Relaxed structures: PbO on PtTe2

In the stack, the two sheets are strained by up to about 3% to share a cell.

The stack (O26Pb26Pt15Te30), relaxed in r2SCAN+rVV10:
97
Lattice="14.2446 0 0 -0.2753 14.242 0 0 0 22.94" pbc="T T F"
Te 8.227 0.305 6.992
Te 4.416 1.246 6.99
Te 0.607 2.203 6.99
Te 11.026 3.159 6.99
Te 7.214 4.097 6.992
Te 3.402 5.058 6.991
Te 13.824 6.014 6.993
Te 10.006 6.951 6.999
Te 6.192 7.91 6.995
Te 2.37 8.86 6.998
Te 12.795 9.799 7.002
Te 8.982 10.753 6.998
Te 5.158 11.701 6.998
Te 1.342 12.643 6.998
Te 11.778 13.596 6.995
Pt 0.001 -0.001 8.408
Pt 10.424 0.95 8.392
Pt 6.607 1.895 8.405
Pt 2.801 2.847 8.397
Pt 13.223 3.8 8.389
Pt 9.403 4.745 8.408
Pt 5.596 5.698 8.399
Pt 1.774 6.65 8.402
Pt 12.197 7.595 8.416
Pt 8.385 8.547 8.41
Pt 4.565 9.497 8.413
Pt 0.744 10.443 8.418
Pt 11.175 11.394 8.414
Pt 7.354 12.343 8.407
Pt 3.536 13.29 8.412
Te 2.194 0.654 9.818
Te 12.617 1.601 9.79
Te 8.797 2.534 9.807
Te 4.994 3.502 9.813
Te 1.181 4.439 9.79
Te 11.6 5.379 9.815
Te 7.787 6.344 9.823
Te 3.979 7.281 9.81
Te 0.147 8.23 9.827
Te 10.575 9.189 9.833
Te 6.762 10.135 9.821
Te 2.933 11.083 9.829
Te 13.365 12.042 9.83
Te 9.545 12.993 9.808
Te 5.722 13.932 9.817
Pb 7.44 0.172 13.519
Pb 12.895 1.258 13.541
Pb 4.098 2.354 13.52
Pb 9.566 3.466 13.525
Pb 0.765 4.555 13.542
Pb 6.224 5.646 13.514
Pb 11.689 6.755 13.521
Pb 2.891 7.844 13.525
Pb 8.359 8.931 13.512
Pb 13.817 10.032 13.516
Pb 5.029 11.126 13.514
Pb 10.495 12.212 13.524
Pb 1.7 13.309 13.519
O 0.317 0.165 14.714
O 3.037 0.711 14.747
O 5.77 1.264 14.703
O 8.499 1.817 14.744
O 11.225 2.362 14.711
O 2.439 3.456 14.711
O 5.164 4 14.74
O 7.892 4.553 14.704
O 10.627 5.107 14.748
O 13.345 5.653 14.716
O 4.563 6.745 14.704
O 7.293 7.29 14.74
O 10.021 7.84 14.708
O 12.755 8.392 14.747
O 1.232 8.937 14.713
O 3.966 9.484 14.743
O 6.693 10.031 14.702
O 9.421 10.574 14.744
O 12.156 11.122 14.713
O 0.635 11.671 14.747
O 3.366 12.218 14.707
O 6.094 12.77 14.738
O 8.826 13.314 14.704
O 13.953 2.906 14.758
O 1.839 6.197 14.754
O 11.548 13.859 14.752
Pb 10.159 0.717 15.935
Pb 1.377 1.811 15.939
Pb 6.831 2.91 15.931
Pb 12.286 4.007 15.939
Pb 3.505 5.1 15.934
Pb 8.958 6.197 15.933
Pb 0.17 7.295 15.938
Pb 5.631 8.387 15.93
Pb 11.087 9.481 15.935
Pb 2.3 10.578 15.935
Pb 7.758 11.672 15.93
Pb 13.218 12.765 15.938
Pb 4.429 13.863 15.932
